Computed properties of AuAlSe2O8 (C2/m)

AuAlSe2O8 was derived from AgAlSe2O8 (C2/m; itself a constructed crystal) by replacing Ag by Au.

Method
We optimised the atoms and lattice with plane-wave r2SCAN in our DFT code, keeping the symmetry. We then ran the hybrid HSE06 (VASP) on the result. For comparison we relaxed it with PBEsol (our DFT code).

Computing times, on virtual CPUs of a shared AMD EPYC server
Method | k-points | One run
r2SCAN (our DFT code) | 6×6×4 | 76 s on 1 CPU
PBEsol (our DFT code) | 6×6×4 | 41 s on 1 CPU
r2SCAN+D3(BJ) (our DFT code) | 6×6×4 | 61 s on 2 CPUs
rMS-RPBEl (VASP) | 6×6×4 | not given
DD-r2SCANH (VASP) | 3×3×2 | not given
HSE06 (VASP) | 3×3×2 | not given
One run is the wall time to compute the 12-atom cell from scratch, at fixed geometry with those k-points, plus any analysis of its bands, orbitals and charges, which differs between methods. One run of DD-r2SCANH (VASP) leaves out the run for its permittivity.

A machine-learned potential finds that this structure, once disturbed, distorts and gains at least 22 meV per atom.

Structure
The crystal is monoclinic (C2/m). Its primitive cell in POSCAR format:
AuAlSe2O8
1.0
4.2125 -2.6397 -0.3867
4.2125 2.6397 -0.3867
-0.7196 0 8.0813
O Al Se Au
8 1 2 1
Direct
0.2073 0.2073 0.4489
0.7927 0.7927 0.5511
0.2361 0.2361 0.1084
0.7639 0.7639 0.8916
0.8102 0.3101 0.6676
0.1898 0.6899 0.3324
0.6899 0.1898 0.3324
0.3101 0.8102 0.6676
0 0 0.5
0.3223 0.3223 0.3068
0.6777 0.6777 0.6932
0 0 0

Stability
At 0 K, r2SCAN finds it unstable, with imaginary vibration at the zone centre (down to 76i cm⁻¹).

Properties
Property | r2SCAN | HSE06 | PBEsol
Band gap (eV) | 2.19 | 3.22 | 1.66
Formation energy (eV/atom) | −1.051 | n/a | −0.991
Volume per atom (Å³) | 14.85 | n/a | 14.99
Mean static permittivity | 5.7 | n/a | 6.1

In r2SCAN the gap is indirect. In VASP, PBEsol gives a band gap of 1.52 eV (while in our DFT code it gives 1.66 eV). The hybrid DD-r2SCANH in the program VASP disagrees on the band gap, giving 4.98 eV. rMS-RPBEl in the program VASP disagrees on the volume per atom, giving 16.60 Å³.